Relaxed crystal structures

KYSb4O12 (P-31m), relaxed in r2SCAN:
{"group": "P-31m", "cell": {"a": 5.275, "c": 10.825}, "sites": [["Y", "1a", 0, 0, 0], ["K", "1b", 0, 0, 0.5], ["Sb", "4h", "1/3", "2/3", 0.2285], ["O", "6k", 0.3604, 0, 0.1224], ["O", "6k", 0.6218, 0, 0.3245]]}

Na3Y2Co9O18 (C2/m), relaxed in r2SCAN:
{"group": "C2/m", "cell": {"a": 4.92, "b": 8.519, "c": 15.558, "beta": 89.99}, "sites": [["Co", "2b", 0, 0.5, 0], ["Co", "4g", 0, 0.1682, 0], ["O", "4i", 0.1637, 0, 0.0633], ["O", "8j", 0.1681, 0.3348, 0.0639], ["Y", "4i", 0.833, 0, 0.1663], ["O", "4i", 0.503, 0, 0.2689], ["O", "8j", 0.4987, 0.3348, 0.269], ["Co", "4i", 0.1683, 0, 0.3325], ["Co", "8j", 0.666, 0.1675, 0.3325], ["O", "4i", 0.8335, 0, 0.3964], ["O", "8j", 0.8334, 0.3333, 0.397], ["Na", "2d", 0, 0.5, 0.5], ["Na", "4h", 0, 0.1666, 0.5]]}

Na3Y2Rh9O18 (C2/m), relaxed in r2SCAN:
{"group": "C2/m", "cell": {"a": 5.355, "b": 9.264, "c": 15.185, "beta": 89.95}, "sites": [["Rh", "2b", 0, 0.5, 0], ["Rh", "4g", 0, 0.1681, 0], ["O", "4i", 0.1627, 0, 0.0669], ["O", "8j", 0.1687, 0.3354, 0.068], ["Y", "4i", 0.8331, 0, 0.1653], ["O", "4i", 0.5041, 0, 0.2629], ["O", "8j", 0.4984, 0.3352, 0.2629], ["Rh", "4i", 0.1683, 0, 0.3302], ["Rh", "8j", 0.6662, 0.1674, 0.3302], ["O", "4i", 0.8336, 0, 0.3984], ["O", "8j", 0.8335, 0.3334, 0.3995], ["Na", "2d", 0, 0.5, 0.5], ["Na", "4h", 0, 0.1667, 0.5]]}

Li3Y2Co9O18 (C2/m), relaxed in r2SCAN:
{"group": "C2/m", "cell": {"a": 4.875, "b": 8.441, "c": 15.063, "beta": 89.97}, "sites": [["Co", "2b", 0, 0.5, 0], ["Co", "4g", 0, 0.1682, 0], ["O", "4i", 0.1643, 0, 0.066], ["O", "8j", 0.1677, 0.3345, 0.0667], ["Y", "4i", 0.8334, 0, 0.1729], ["O", "4i", 0.5025, 0, 0.2794], ["O", "8j", 0.4992, 0.3344, 0.2794], ["Co", "4i", 0.1684, 0, 0.3457], ["Co", "8j", 0.6661, 0.1674, 0.3457], ["O", "4i", 0.8335, 0, 0.4128], ["O", "8j", 0.8334, 0.3334, 0.4135], ["Li", "2d", 0, 0.5, 0.5], ["Li", "4h", 0, 0.1672, 0.5]]}

Li3Y2Co9O18 (C2/m), relaxed in r2SCAN:
{"group": "C2/m", "cell": {"a": 4.873, "b": 25.534, "c": 5.273, "beta": 107.62}, "sites": [["Li", "2c", 0, 0, 0.5], ["Li", "4h", 0, 0.4491, 0.5], ["Y", "4h", 0, 0.3307, 0.5], ["Co", "2b", 0, 0.5, 0], ["Co", "4g", 0, 0.0546, 0], ["Co", "4g", 0, 0.1657, 0], ["Co", "4g", 0, 0.2776, 0], ["Co", "4g", 0, 0.391, 0], ["O", "4i", 0.2337, 0, 0.2091], ["O", "8j", 0.2365, 0.1097, 0.2034], ["O", "8j", 0.2275, 0.2221, 0.1939], ["O", "8j", 0.2306, 0.3335, 0.1935], ["O", "8j", 0.2297, 0.4457, 0.201]]}
